Relaxed structures from a DFT study of one Sc atom on free-standing graphene with a single C vacancy

They can include metastable forms and reference structures, such as a clean host or a free molecule. Learned potentials proposed many of the starting structures, and made any amorphous part.

A slab (C71Sc), relaxed in r2SCAN+rVV10:
72
Lattice="14.7285 0 0 -7.3642 12.7552 0 0 0 14" pbc="T T F"
C -1.232 7.795 5.94
C 1.223 7.794 5.92
C -0.005 8.504 5.914
C 2.45 8.503 5.94
C -0.004 9.921 5.918
C 1.222 10.629 5.944
C 7.36 0.001 5.987
C 7.361 1.416 6.022
C 6.132 2.126 6.048
C 6.134 3.542 6.048
C 4.904 4.249 6.047
C 7.36 4.251 6.045
C -2.459 5.671 6.029
C -0.004 5.673 6.015
C 2.452 5.671 5.994
C 4.906 5.668 6.013
C 9.816 5.668 6.048
C -1.232 6.38 5.985
C 1.223 6.378 5.963
C 3.679 6.376 5.98
C 6.134 6.378 6.043
C 11.042 6.377 6.023
C -3.683 7.792 6.016
C 3.677 7.792 5.975
C -2.458 8.502 5.973
C -2.457 9.919 5.998
C 2.448 9.919 5.974
C -1.23 10.63 5.955
C -1.228 12.046 5.99
C 1.222 12.046 5.984
C 4.914 -0.001 6.08
C 9.808 -0.001 6.078
C 4.908 1.416 6.108
C 9.815 1.415 6.121
C 8.591 2.124 6.058
C 3.679 3.546 6.113
C 8.589 3.542 6.063
C 11.044 3.544 6.144
C 9.817 4.25 6.076
C -0.004 4.263 6.148
C 2.456 4.261 6.09
C 12.267 4.259 6.12
C 7.361 5.667 6.053
C 8.587 6.377 6.062
C 6.131 7.792 6.099
C 8.59 7.792 6.117
C 4.901 8.494 6.062
C 9.82 8.495 6.094
C -3.679 10.625 6.119
C 3.67 10.625 6.1
C 3.672 2.123 6.208
C 11.049 2.121 6.23
C -1.236 3.561 6.224
C 1.23 3.562 6.206
C 7.359 8.509 6.199
C -4.903 9.906 6.186
C 4.893 9.905 6.166
C -3.669 12.044 6.181
C 3.662 12.042 6.179
C 2.464 1.425 6.413
C 12.26 1.422 6.438
C 7.359 9.905 6.397
C -6.112 10.61 6.428
C 6.097 10.607 6.434
C -4.882 12.739 6.432
C -1.228 2.165 6.485
C 1.225 2.168 6.467
C 4.873 12.732 6.455
C -6.04 11.988 6.69
C 6.028 11.978 6.721
C 0.002 1.542 6.754
Sc 7.371 12.728 8.086
